Relaxed structures: Mn3Pd on amorphous ZrO2

The learned potential PET-MAD made the oxide and the electrode by melting and quenching. DFT then relaxed the atoms toward forces of 0.1 eV/Å.

A periodic stack of oxide and electrode (Mn72O84Pd24Zr42), relaxed in r2SCAN:
222
Lattice="10.5 0 0 0 10.5 0 0 0 25.3337" pbc="T T T"
O 7.054 5.506 0.048
Zr 3.792 2.549 0.057
Zr 1.52 6.23 0.269
O 3.702 7.536 0.318
Zr 10.449 2.579 0.843
Zr 9.74 9.541 0.767
Zr 7.187 1.37 1.044
O 8.402 7.841 0.961
O 3.851 0.602 1.077
O 0.816 4.503 1.085
O 0.7 7.96 1.093
O 5.594 2.969 1.21
O 0.654 0.549 1.306
O 8.373 3.092 1.47
O 5.637 8.744 1.655
O 8.105 10.176 1.831
Zr 7.164 4.743 1.937
O 5.284 5.836 1.866
O 2.981 2.822 2.017
O 2.467 6.22 2.18
O 2.941 9.013 2.294
Zr 2.337 0.417 2.494
Zr 4.267 7.445 2.711
Zr 7.422 8.361 2.691
O 0.317 2.73 2.899
O 6.305 1.218 2.965
O 7.96 6.26 3.023
Zr 1.715 4.32 3.071
Zr 1.23 7.829 3.097
Zr 4.769 2.728 3.247
O 9.661 8.236 3.376
O 6.35 4.059 3.684
O 0.521 5.941 3.758
O 1.125 9.826 3.845
O 9.02 0.924 4.014
O 3.467 1.164 4.053
O 3.554 4.248 4.111
O 5.813 7.756 4.053
O 2.938 7.495 4.402
Zr 9.276 6.36 4.634
O 7.807 9.298 4.672
Zr 7.08 0.884 4.813
Zr 9.994 2.523 4.897
O 8.952 4.385 4.913
O 1.245 3.647 5.045
Zr 9.941 9.806 4.996
O 5.486 2.279 5.261
Zr 6.845 4.052 5.7
O 5.664 10.185 5.816
O 7.997 2.358 5.881
O 7.491 6.35 5.928
O 10.255 7.807 5.874
Zr 3.903 0.766 5.998
O 0.085 0.965 6.041
Zr 6.516 8.253 6.011
Zr 2.952 4.14 6.073
O 2.721 9.748 6.345
O 4.953 4.683 6.447
Zr 2.946 7.779 6.395
O 2.101 5.856 6.667
O 3.033 2.327 6.85
O 4.838 7.631 6.908
Pd 9.175 4.087 7.486
Mn 10.397 7.697 7.743
Pd 9.527 10.309 7.655
Pd 6.73 0.06 7.843
Mn 7.552 6.187 7.83
Mn 5.409 5.046 8.179
Mn 1.289 6.391 8.22
Mn 5.653 7.049 8.648
Pd 8.067 8.45 8.789
Pd 2.163 8.952 8.835
Pd 5.79 2.341 8.86
Mn 9.448 6.099 8.898
Pd 3.109 2.095 8.968
Mn 7.24 4.304 9.033
Pd 8.563 2.007 9.191
Pd 0.611 3.491 9.288
Pd 0.741 0.782 9.397
Pd 4.837 9.435 9.41
Mn 3.236 6.612 9.641
Mn 2.72 4.331 10.176
Mn 4.761 4.91 10.19
Pd 10.477 8.55 10.203
Mn 6.787 0.335 10.368
Mn 7.029 5.883 10.531
Pd 0.885 5.937 10.619
Mn 2.904 0.086 10.766
Mn 4.698 1.443 10.831
Mn 8.982 10.499 10.753
Pd 9.069 4.216 10.903
Mn 8.854 6.856 10.929
Mn 5.149 7.278 11.05
Mn 3.127 8.327 11.067
Mn 7.075 8.432 11.056
Mn 6.318 3.321 11.243
Mn 2.215 2.261 11.279
Mn 10.324 2.01 11.436
Mn 7.969 1.908 11.686
Mn 0.812 10.385 11.748
Mn 4.904 9.582 11.949
Mn 3.101 5.829 11.979
Mn 3.989 3.529 12.061
Mn 5.482 5.556 12.456
Mn 1.711 4.073 12.629
Pd 1.32 7.775 12.615
Mn 7.372 10.052 12.566
Mn 5.921 1.174 12.677
Mn 7.537 4.18 12.941
Mn 7.759 6.407 12.911
Pd 9.278 8.503 12.872
Mn 3.752 1.302 13.038
Pd 10.214 5.736 12.983
Mn 2.717 9.831 13.018
Mn 9.458 0.583 13.101
Mn 3.951 7.59 13.327
Mn 6.183 7.939 13.317
Mn 9.556 3.094 13.365
Pd 1.282 1.644 13.517
Mn 5.577 3.352 13.679
Mn 7.629 1.851 14.059
Mn 3.81 5.037 14.101
Mn 0.683 9.792 14.181
Mn 1.946 6.107 14.447
Mn 4.72 9.781 14.421
Mn 3.153 2.906 14.62
Mn 0.581 3.906 14.71
Mn 6.22 5.729 14.672
Mn 6.896 9.998 14.738
Mn 8.75 5.262 14.885
Mn 2.441 8.418 14.898
Mn 0.001 7.64 14.979
Mn 5.327 1.509 15.059
Mn 7.974 7.565 15.115
Mn 2.88 0.438 15.224
Mn 9.813 1.393 15.22
Mn 7.348 3.631 15.334
Mn 9.161 9.74 15.405
Mn 5.665 7.936 15.536
Mn 4.946 3.87 15.91
Mn 3.951 6.641 15.855
Mn 1.367 2.091 16.006
Mn 0.114 5.714 15.962
Mn 7.587 1.092 16.15
Mn 0.974 9.74 16.436
Pd 2.363 4.538 16.537
Pd 9.478 3.42 16.733
Mn 7.98 6.013 16.752
Mn 9.666 7.97 16.902
Mn 3.762 2.052 17.034
Mn 6.477 2.697 17.009
Mn 5.371 5.689 16.95
Pd 3.733 9.073 17.003
Pd 1.768 7.289 17.146
Mn 5.036 0.608 17.191
Pd 7.305 9.019 17.158
Mn 1.857 0.622 17.549
Pd 9.564 0.53 17.644
O 6.87 3.337 18.602
O 8.486 5.441 18.669
O 5.03 5.489 18.795
O 9.982 7.631 18.781
Zr 0.121 5.667 18.916
O 3.447 2.372 19.002
O 5.495 0.684 19.051
O 1.583 0.486 19.346
O 2.106 5.082 19.339
Zr 6.852 6.616 19.299
O 7.124 8.641 19.344
O 8.412 1.56 19.51
O 0.053 3.511 19.475
Zr 3.454 6.711 19.5
Zr 0.575 9.137 19.544
Zr 5.147 3.413 19.597
Zr 8.514 3.501 19.826
Zr 3.653 0.161 19.928
Zr 7.241 0.054 20.082
Zr 1.937 3.192 20.24
O 9.313 9.832 20.258
O 2.782 8.806 20.365
O 5.24 7.303 20.512
O 6.817 4.868 20.64
O 3.807 4.034 20.988
O 10.177 5.713 20.951
O 6.059 2.454 21.252
O 2.829 1.338 21.432
O 2.963 6.441 21.428
O 5.448 10.128 21.451
O 0.48 8.438 21.552
O 8.787 3.387 21.871
O 7.773 0.432 22.235
O 1.48 3.793 22.204
Zr 5.736 8.085 22.277
O 7.783 8.093 22.346
Zr 9.352 9.448 22.253
Zr 2.258 8.089 22.484
O 10.446 0.769 22.617
Zr 6.593 4.258 22.57
Zr 3.229 4.827 22.778
Zr 10.093 4.961 22.781
Zr 5.661 1.248 22.927
O 8.084 5.517 23.042
O 5.205 5.791 23.005
Zr 1.915 0.987 23.245
O 4.089 8.678 23.238
Zr 8.924 1.932 23.325
O 4.629 3.178 23.453
O 1.938 6.376 23.586
O 7.045 2.578 23.827
O 1.751 9.621 23.758
O 3.928 0.797 23.952
O 9.994 3.371 24.233
O 9.393 8.951 24.239
O 10.104 6.22 24.444
Zr 8.21 7.125 24.411
O 6.141 7.83 24.408
O 6.203 0.285 24.884
O 1.833 2.231 24.852
O 3.409 4.8 24.996
Zr 5.07 6.14 25.176
O 9.058 1.083 25.259
Zr 4.558 9.469 25.31

A periodic stack of oxide and electrode (Mn72O84Pd24Zr42), relaxed in r2SCAN:
222
Lattice="10.5 0 0 0 10.5 0 0 0 25.7402" pbc="T T T"
Zr 7.1 0.782 0.123
Zr 7.052 5.552 0.414
Zr 2.074 3.337 0.603
O 2.679 1.356 0.985
Zr 9.208 3.166 1.238
O 3.234 6.823 1.175
Zr 9.209 8.776 1.233
O 5.352 1.004 1.281
O 0.369 2.063 1.309
O 0.431 4.551 1.521
Zr 2.073 8.558 1.606
O 8.293 0.262 1.84
O 0.146 7.107 1.774
O 7.341 2.762 1.942
O 5.714 5.25 1.975
O 3.258 3.755 2.111
O 8.422 5.055 2.101
O 0.37 9.664 2.143
O 7.98 7.965 2.517
O 3.266 9.932 2.58
Zr 3.798 1.527 2.743
Zr 3.747 5.785 2.927
Zr 0.255 0.945 3.093
Zr 10.42 5.665 3.237
Zr 7.202 1.127 3.361
Zr 6.827 4.4 3.439
O 5.419 2.445 3.534
O 9.3 2.21 3.572
O 2.474 7.69 3.579
O 5.912 9.957 3.559
O 1.964 1.721 3.734
O 4.99 7.266 3.743
O 1.758 5.177 4.06
Zr 7.097 8.374 4.253
Zr 4.09 9.124 4.309
O 4.884 4.727 4.418
O 10.266 7.237 4.536
O 8.208 10.241 4.546
O 9.253 4.754 4.639
O 4.037 0.815 4.865
O 7.236 2.808 4.906
O 7.128 6.127 4.852
O 0.351 0.199 5.091
Zr 1.521 7.567 5.549
Zr 5.128 2.683 5.633
O 2.596 9.361 5.695
Zr 2.157 1.01 5.785
Zr 9.146 2.958 5.756
O 5.492 8.393 5.803
O 0.666 2.829 5.892
Zr 5.271 6.284 5.909
O 8.25 8.131 5.965
O 3.205 2.905 6.133
Zr 1.894 4.435 6.051
O 3.16 6.302 6.052
Zr 9.008 6.23 6.196
Zr 9.324 9.864 6.237
O 0.515 5.865 6.554
O 5.549 4.39 6.752
O 8.876 1.285 6.899
O 0.295 8.549 6.905
O 8.646 4.38 7.128
Pd 6.429 1.514 7.648
Pd 6.371 9.387 7.623
Pd 3.957 0.463 8.218
Pd 2.726 5.894 8.368
Pd 4.288 8.077 8.447
Mn 5.907 4.1 8.484
Pd 6.742 6.768 8.481
Pd 1.401 1.487 8.611
Mn 0.54 8.783 8.731
Mn 8.86 1.177 8.773
Mn 7.853 4.321 8.876
Pd 8.6 9.267 8.991
Pd 0.579 4.426 9.179
Mn 3.016 3.391 9.32
Mn 2.272 9.52 9.389
Mn 4.947 2.297 9.457
Pd 9.195 6.584 9.697
Mn 4.791 5.546 9.916
Mn 6.435 10.32 9.94
Mn 7.346 2.16 9.973
Mn 9.832 2.449 10.047
Mn 1.122 7.33 10.176
Mn 4.47 9.737 10.534
Mn 0.33 0.27 10.561
Mn 3.197 7.418 10.587
Mn 5.563 7.751 10.625
Mn 2.955 1.131 10.748
Mn 2.565 5.156 10.783
Mn 1.485 2.779 10.99
Mn 6.125 3.877 11.012
Mn 8.622 4.175 10.994
Mn 7.109 5.933 11.026
Mn 9.95 8.766 11.032
Mn 7.598 8.235 11.06
Mn 8.334 0.245 11.267
Mn 3.982 3.495 11.302
Mn 5.436 1.401 11.513
Mn 1.857 9.297 11.592
Pd 0.199 5.387 11.688
Mn 9.766 1.939 12.157
Mn 4.824 5.798 12.204
Mn 7.441 2.469 12.343
Mn 4.166 8.198 12.424
Mn 6.123 9.687 12.438
Mn 2.323 6.742 12.714
Mn 0.337 7.65 12.666
Mn 3.843 10.483 12.68
Mn 1.525 0.962 12.787
Mn 8.644 6.509 12.954
Mn 10.287 10.075 12.954
Mn 3.404 2.268 13.067
Mn 7.017 4.857 13.141
Mn 8.298 8.745 13.069
Mn 9.178 3.93 13.288
Mn 5.454 3.338 13.374
Pd 1.189 3.626 13.371
Mn 3.453 4.641 13.398
Mn 6.301 7.354 13.358
Mn 7.955 0.607 13.47
Mn 2.195 9.056 13.782
Mn 5.659 1.143 13.962
Mn 10.3 5.747 14.307
Mn 10.03 1.623 14.402
Mn 3.835 6.992 14.381
Mn 10.17 8.255 14.513
Mn 4.542 9.115 14.6
Mn 7.838 2.697 14.654
Mn 3.217 0.614 14.802
Mn 5.318 5.277 14.794
Mn 6.786 9.618 14.867
Mn 8.08 5.23 15.134
Mn 0.994 10.424 15.09
Mn 4.016 2.8 15.245
Mn 9.074 10.114 15.195
Mn 1.546 2.159 15.331
Mn 10.013 3.736 15.394
Mn 8.334 7.476 15.415
Pd 1.617 7.177 15.482
Pd 2.358 4.731 15.605
Mn 6.095 7.394 15.573
Mn 6.17 3.344 15.794
Mn 5.074 0.524 16.107
Pd 7.461 1.044 16.579
Pd 2.772 9.335 16.655
Pd 10.252 1.139 16.942
Pd 9.999 5.954 16.85
Pd 3.967 6.66 16.87
Pd 0.003 8.805 16.893
Mn 7.697 8.817 16.948
Mn 5.297 9.061 16.956
Pd 6.428 5.426 17.168
Pd 2.844 1.506 17.332
Pd 8.448 3.517 17.282
Mn 4.111 3.996 17.371
Pd 0.925 3.502 17.473
Mn 5.258 2.467 17.566
O 8.093 8.678 18.704
O 4.547 9.12 18.682
O 0.71 5.269 18.791
O 3.591 4.42 19.287
Zr 9.997 8.184 19.346
O 5.679 2.325 19.35
O 1.616 8.041 19.478
Zr 2.432 6.087 19.569
O 8.477 3.567 19.667
Zr 6.358 9.306 19.657
Zr 3.925 2.691 20.326
Zr 10.285 4.22 20.289
Zr 3.032 9.309 20.348
O 9.506 6.507 20.429
O 9.966 9.838 20.351
O 7.366 0.475 20.478
O 2.845 0.986 20.466
O 6.537 7.562 20.606
Zr 7.12 2.662 20.779
O 3.746 7.156 20.78
O 0.618 2.565 21.036
O 4.851 9.739 21.133
O 1.497 5.355 21.265
O 5.962 4.417 21.646
Zr 5.436 6.514 21.845
O 5.347 1.979 21.891
Zr 8.912 10.468 21.894
O 1.843 9.63 22.021
O 3.151 3.283 22.177
Zr 1.742 1.419 22.29
O 9.35 4.414 22.26
O 8.229 1.956 22.369
Zr 9.076 6.439 22.353
O 9.576 8.482 22.685
Zr 5.439 0.118 22.806
O 7.258 9.677 22.808
O 10.433 0.79 23.122
O 7.257 6.632 23.091
Zr 2.145 4.96 23.168
O 5.105 8.032 23.309
O 3.469 0.607 23.443
O 4.163 5.426 23.514
O 2.452 7.215 23.48
Zr 0.936 8.487 23.521
Zr 9.564 2.848 23.642
Zr 5.09 3.459 23.555
O 0.186 6.359 23.61
O 1.077 3.092 23.772
O 5.861 1.676 24.373
Zr 7.039 8.268 24.365
O 6.432 4.325 24.799
Zr 3.92 7.334 24.889
O 5.709 9.88 24.924
O 3.632 2.943 24.959
O 9.288 4.423 25.235
O 1.861 5.175 25.233
O 8.628 2.011 25.294
Zr 4.021 0.747 25.395
O 8.241 9.618 25.362
O 0.557 8.345 25.506
O 8.532 7.045 25.611
O 5.855 7.096 25.636
O 3.145 9.136 25.587
Zr 0.028 6.042 25.699

A periodic stack of oxide and electrode (Mn72O84Pd24Zr42), relaxed in r2SCAN:
222
Lattice="10.5 0 0 0 10.5 0 0 0 25.5417" pbc="T T T"
O 2.486 2.107 0.12
O 5.251 5.241 0.24
Zr 7.198 9.418 0.182
O 8.971 3.246 0.282
Zr 3.513 4.031 0.308
Zr 7.098 2.067 0.378
O 5.004 2.388 0.635
O 1.268 8.156 0.558
O 0.411 0.727 0.901
O 9.224 8.812 0.915
O 2.462 5.611 1.091
O 5.704 0.092 1.217
O 8.217 0.553 1.177
O 7.581 5.84 1.275
O 2.924 10.276 1.349
Zr 5.573 6.732 1.565
O 0.764 3.264 1.735
O 10.298 5.794 1.712
O 4.144 8.094 1.87
O 6.887 8.306 2.107
Zr 2.039 1.571 2.231
O 7.14 2.992 2.241
O 3.367 3.49 2.398
Zr 9.198 3.729 2.378
Zr 2.063 8.561 2.385
Zr 8.78 7.085 2.515
Zr 9.614 10.414 2.526
Zr 1.746 4.857 2.945
Zr 5.008 9.722 3.018
Zr 5.298 2.473 3.078
O 10.29 8.403 3.232
O 1.199 10.404 3.183
O 3.843 1.027 3.266
O 9.613 1.899 3.319
O 5.451 6.018 3.38
O 8.36 5.207 3.478
O 1.942 6.838 3.486
O 6.253 0.759 3.829
O 0.045 4.278 4.134
O 3.326 9.131 4.068
O 8.711 10.072 4.339
O 1.818 2.154 4.351
O 8.393 7.288 4.66
O 5.884 8.843 4.748
O 2.62 4.87 4.839
O 5.146 3.215 4.863
Zr 2.261 0.093 5.127
Zr 6.016 6.816 5.058
Zr 10.416 2.319 5.277
Zr 9.113 5.331 5.363
Zr 2.405 6.878 5.514
Zr 9.91 8.695 5.472
Zr 7.089 10.298 5.465
O 1.508 8.732 5.749
O 0.241 0.387 5.782
O 8.69 3.295 5.823
O 7.011 5.275 5.913
Zr 3.133 3.225 5.976
O 0.178 6.605 5.979
O 4.326 6.843 6.046
O 3.316 1.191 6.385
O 6.721 1.338 6.612
Zr 6.448 3.32 6.572
O 1.17 3.25 6.702
O 8.238 9.015 6.732
O 4.599 3.781 7.256
Pd 7.79 5.631 7.885
Mn 0.377 6.688 7.934
Pd 3.069 5.849 8.077
Pd 8.891 3.021 8.237
Pd 0.193 9.427 8.245
Mn 1.076 3.842 8.472
Mn 8.364 8.444 8.565
Pd 7.638 0.456 8.654
Pd 3.698 2.243 8.718
Pd 2.894 10.136 8.797
Mn 9.967 5.159 9.085
Pd 4.755 7.985 9.091
Pd 0.221 1.344 9.342
Mn 1.842 7.843 9.328
Pd 6.43 2.684 9.408
Pd 5.505 5.183 9.537
Mn 1.436 5.699 9.953
Mn 7.841 6.736 9.985
Mn 10.052 7.696 9.955
Mn 5.049 10.293 10.146
Mn 8.097 4.433 10.229
Mn 7.037 8.984 10.243
Mn 3.022 4.104 10.377
Mn 8.609 1.973 10.554
Mn 3.594 6.398 10.637
Mn 8.999 10.052 10.595
Mn 2.316 1.39 10.723
Mn 1.208 9.842 10.749
Mn 4.59 2.498 11.033
Pd 0.588 3.509 10.97
Mn 6.742 0.729 11.168
Mn 5.729 7.082 11.248
Mn 3.339 9.086 11.202
Mn 9.921 5.772 11.455
Mn 1.544 7.435 11.546
Mn 7.05 5.393 11.872
Mn 8.541 7.605 11.916
Mn 0.229 1.227 12.041
Mn 6.525 3.007 12.096
Mn 4.695 4.804 12.05
Mn 4.264 0.74 12.172
Mn 5.627 9.147 12.221
Mn 10.286 8.992 12.287
Mn 2.094 5.322 12.412
Mn 2.592 2.809 12.555
Pd 8.891 3.626 12.579
Mn 8.502 1.152 12.653
Mn 7.803 9.537 12.735
Mn 2.182 0.202 12.774
Mn 3.916 7.265 12.806
Mn 0.107 6.824 13.323
Mn 6.067 0.717 13.525
Mn 4.76 2.886 13.493
Mn 6.549 7.3 13.495
Mn 1.955 8.511 13.458
Mn 8.494 5.911 13.559
Mn 0.471 4.271 13.676
Mn 4.119 9.408 13.892
Mn 3.895 5.417 14.036
Mn 10.4 10.27 13.95
Mn 1.298 1.772 14.346
Pd 6.287 4.826 14.309
Mn 9.675 2.095 14.43
Mn 8.811 8.213 14.449
Mn 7.156 2.417 14.459
Mn 3.7 1.167 14.623
Mn 8.364 0.213 14.84
Mn 2.639 3.626 14.793
Mn 6.392 9.276 14.756
Mn 1.763 5.77 14.884
Mn 8.724 4.216 15.222
Mn 2.037 10.129 15.214
Mn 5.257 7.219 15.291
Mn 3.084 7.628 15.313
Mn 0.518 8.258 15.251
Mn 10.079 5.994 15.477
Mn 7.762 6.591 15.58
Mn 4.697 2.93 15.668
Mn 0.454 3.653 15.815
Mn 6.272 0.862 15.916
Mn 4.216 9.667 16.115
Pd 10.451 0.162 16.494
Pd 3.885 5.268 16.556
Pd 2.179 1.89 16.671
Pd 8.504 2.026 16.699
Pd 6.627 3.959 16.821
Pd 8.104 9.336 16.771
Mn 1.474 6.857 16.93
Mn 4.541 1.073 17.008
Mn 1.935 8.929 17.123
Pd 9.408 7.277 17.457
Mn 4.239 7.736 17.463
Mn 5.851 9.077 17.487
Pd 9.258 4.58 17.609
Pd 6.605 6.598 17.673
Pd 0.059 2.199 18.368
O 1.172 6.086 18.599
O 4.103 1.201 18.815
O 6.342 3.164 18.855
O 3.575 4.358 18.884
O 1.845 9.541 18.917
Zr 3.898 9.667 19.225
O 9.711 8.389 19.371
O 6.058 9.449 19.363
O 4.067 7.568 19.47
Zr 4.532 2.927 19.714
Zr 7.257 4.665 19.724
Zr 2.857 6.035 19.693
Zr 0.171 10.212 19.813
Zr 10.34 6.489 20.11
Zr 7.698 8.545 20.119
O 9.221 4.685 20.153
O 6.574 6.568 20.179
O 1.128 1.541 20.412
Zr 10.451 3.129 20.932
O 1.522 7.332 20.943
O 8.725 10.198 20.941
O 1.146 4.807 21.064
O 5.914 3.975 21.226
O 3.652 10.231 21.295
O 8.919 7.188 21.429
O 3.568 2.668 21.519
O 3.746 5.547 21.533
O 0.977 9.863 21.658
Zr 5.442 6.623 21.863
O 6.32 1.078 21.953
O 8.904 2.474 21.952
O 6.695 8.542 22.053
Zr 2.244 0.972 22.224
O 4.108 8.027 22.538
Zr 8.3 0.741 22.66
Zr 2.019 8.226 22.675
Zr 5.179 9.873 22.68
O 1.18 2.7 22.824
Zr 5.396 2.759 22.804
Zr 2.351 4.515 22.775
O 6.889 5.942 23.045
Zr 8.512 7.493 23.35
O 4.127 1.132 23.467
O 2.116 6.38 23.648
O 3.982 3.917 23.834
O 0.157 7.933 23.781
O 2.031 10.034 23.926
O 10.011 1.024 24.03
O 8.637 9.444 23.955
O 6.765 3.366 24.239
O 6.937 0.693 24.388
O 9.277 5.888 24.463
O 5.075 9.409 24.615
O 1.353 4.315 24.738
Zr 7.34 5.229 24.941
Zr 0.06 9.687 24.942
O 7.071 7.512 24.966
Zr 0.39 2.509 25.158
Zr 0.749 6.3 25.322
Zr 4.086 0.498 25.475

A periodic stack of oxide and electrode (Mn72O84Pd24Zr42), relaxed in r2SCAN:
222
Lattice="10.5 0 0 0 10.5 0 0 0 25.2895" pbc="T T T"
Zr 6.955 8.691 0.026
Zr 3.279 9.237 0.118
O 7.752 0.07 0.194
O 5.736 3.878 0.169
Zr 7.468 5.253 0.259
O 2.178 5.641 0.257
O 8.319 3.155 0.353
Zr 6.66 1.898 0.462
Zr 4.21 5.589 0.638
O 10.149 1.355 1.039
O 8.245 7.236 1.066
O 0.209 3.891 1.308
O 10.053 9.153 1.318
O 3.813 7.559 1.355
O 2.298 10.273 1.43
O 5.137 1.382 1.805
O 0.323 6.773 1.942
O 6.069 9.057 1.94
O 3.302 4.152 2.063
O 7.964 4.772 2.224
O 5.543 5.793 2.243
Zr 1.446 5.114 2.343
O 7.555 1.748 2.387
Zr 0.665 0.186 2.452
Zr 9.136 3.051 2.54
Zr 9.135 7.904 2.946
Zr 3.889 2.429 3.052
Zr 5.052 7.641 3.063
Zr 6.447 0.198 3.218
O 2.051 1.554 3.324
O 8.32 9.762 3.402
O 7.352 7.136 3.73
O 10.011 1.485 3.779
O 0.308 4.045 3.771
Zr 6.761 5.018 3.909
O 0.316 9.229 3.905
O 5.5 3.382 4.029
O 3.366 8.49 3.973
O 2.331 5.947 4.241
O 4.7 0.854 4.352
O 8.363 3.779 4.454
O 10.128 6.776 4.495
O 5.835 9.035 4.533
Zr 1.555 7.801 4.775
O 5.162 6.277 4.884
Zr 1.052 2.446 5.004
O 3.019 3.22 5.018
Zr 9.06 0.073 5.206
O 7.23 1.008 5.164
Zr 9.622 5.074 5.465
Zr 3.705 5.03 5.739
Zr 4.135 9.637 5.659
Zr 6.889 7.655 5.838
Zr 5.573 2.148 5.897
O 7.67 5.756 5.852
O 8.518 8.783 5.947
O 2.254 9.084 6.121
O 0.194 0.924 6.159
O 0.362 3.783 6.309
O 5.194 3.963 6.605
O 4.279 0.856 6.842
O 5.285 8.467 6.913
Pd 7.317 0.789 7.592
Mn 10.177 0.966 7.965
Pd 8.26 6.147 7.994
Pd 1.551 3.985 8.13
Pd 0.457 6.513 8.099
Pd 1.844 8.777 8.183
Pd 3.28 6.111 8.27
Pd 8.918 8.922 8.299
Pd 8.186 3.268 8.417
Pd 2.312 1.141 8.543
Mn 4.862 0.561 8.632
Pd 4.181 3.241 8.584
Mn 5.247 9.078 8.667
Pd 5.986 4.981 9.226
Mn 0.144 2.355 9.465
Mn 8.682 0.836 9.643
Mn 0.387 10.282 9.699
Mn 10.125 4.517 9.764
Mn 3.756 8.069 9.774
Mn 7.036 9.963 9.923
Mn 6.347 2.002 10.067
Mn 9.296 7.11 10.129
Mn 1.571 5.559 10.207
Mn 8.189 5.202 10.262
Pd 6.592 7.466 10.335
Mn 0.761 8.003 10.284
Mn 2.522 3.562 10.39
Mn 2.824 9.752 10.378
Mn 3.957 1.523 10.622
Mn 8.523 2.91 10.842
Mn 1.657 1.446 10.945
Mn 9.156 9.235 10.896
Pd 4.189 5.95 11.099
Mn 5.29 10.414 11.119
Mn 4.81 3.433 11.167
Mn 9.903 0.964 11.502
Mn 0.386 3.353 11.663
Mn 6.514 5.013 11.694
Mn 2.064 7.333 11.82
Mn 7.376 0.938 11.929
Mn 0.037 5.837 11.894
Mn 1.043 9.738 12.039
Mn 8.234 6.656 12.226
Mn 2.307 4.892 12.325
Pd 4.256 8.432 12.262
Mn 3.03 0.241 12.485
Mn 8.807 4.472 12.606
Pd 7.215 8.964 12.557
Mn 6.846 3.073 12.661
Mn 2.769 2.715 12.868
Mn 5.942 6.768 13.047
Mn 4.984 1.89 13.119
Mn 9.167 2.311 13.201
Pd 10.09 8.043 13.219
Mn 0.918 1.401 13.342
Mn 9.198 10.427 13.31
Mn 4.723 4.389 13.36
Mn 5.364 10.31 13.516
Mn 0.478 3.837 13.81
Mn 3.674 6.383 13.837
Mn 1.262 6.271 13.921
Mn 2.198 8.494 13.873
Mn 6.99 5.113 14.139
Mn 7.321 1.197 14.312
Mn 9.403 5.766 14.443
Mn 7.752 7.347 14.536
Mn 0.907 10.035 14.514
Mn 3.061 0.45 14.617
Mn 2.544 4.493 14.748
Mn 4.29 8.704 14.865
Mn 3.9 2.629 15.042
Mn 6.289 3.152 15.103
Mn 8.762 3.479 15.066
Mn 6.59 9.354 15.058
Mn 9.517 1.299 15.252
Mn 1.407 2.325 15.351
Mn 5.63 6.939 15.43
Mn 5.298 0.888 15.573
Mn 4.851 4.983 15.564
Pd 9.247 9.173 15.579
Mn 0.517 7.5 15.762
Mn 0.373 4.824 16.021
Pd 2.79 6.621 16.208
Mn 2.8 9.206 16.284
Mn 7.617 0.234 16.448
Pd 7.517 5.26 16.567
Mn 7.639 2.233 16.833
Pd 0.611 0.152 16.87
Mn 10.396 2.873 16.86
Mn 9.902 6.426 16.997
Pd 3.212 1.183 17.062
Pd 7.364 8.048 17.13
Pd 2.567 4.009 17.168
Pd 5.187 3.187 17.344
Mn 4.635 8.005 17.259
Mn 5.325 9.865 17.262
O 7.396 2.223 18.723
O 0.061 2.758 18.74
O 0.041 9.827 18.79
O 7.398 5.649 18.884
O 10.219 6.397 18.924
O 4.863 7.482 19.038
O 2.634 1.038 19.15
O 5.435 10.315 19.136
Zr 7.417 0.152 19.189
O 4.74 4.188 19.466
Zr 6.798 3.884 19.612
O 2.198 4.559 19.587
O 2.35 7.852 19.63
Zr 0.371 8.178 19.732
Zr 0.535 1.024 19.779
Zr 0.112 4.543 19.752
Zr 6.818 7.226 19.797
Zr 3.614 6.11 19.942
Zr 3.564 9.777 19.913
O 8.118 8.83 20.011
Zr 3.332 2.774 20.138
O 9.093 1 20.445
O 8.669 4.044 20.697
O 1.694 9.941 20.998
O 1.454 2.294 21.146
O 5.426 6.213 21.133
O 3.989 1.058 21.32
O 6.331 2.993 21.411
O 6.842 0.157 21.483
O 8.008 6.861 21.636
O 0.383 5.092 21.672
O 10.349 8.407 21.671
O 4.323 8.906 21.689
O 2.915 6.592 21.8
Zr 8.094 1.893 22.026
O 3.521 3.648 22.004
Zr 8.343 9.014 22.116
Zr 8.916 5.234 22.482
Zr 1.873 8.561 22.625
Zr 5.15 0.131 22.845
Zr 5.016 7.15 22.916
O 8.971 0.245 23.015
Zr 2.366 1.767 22.958
O 9.272 3.146 23.095
Zr 5.349 3.556 23.181
O 6.492 8.683 23.151
Zr 2.136 5.338 23.297
O 7.067 4.817 23.394
O 0.822 6.815 23.509
O 2.925 10.261 23.476
O 6.648 1.771 23.637
O 4.227 5.277 23.806
O 4.218 1.935 23.854
O 1.601 3.508 23.926
O 0.662 1.214 24.015
O 3.358 7.725 23.958
O 8.881 8.452 24.204
O 1.02 8.996 24.543
O 9.334 5.508 24.577
Zr 10.337 2.951 24.823
Zr 9.834 10.332 24.839
O 5.966 6.785 24.939
O 5.124 9.876 24.857
Zr 10.346 7.293 25.272
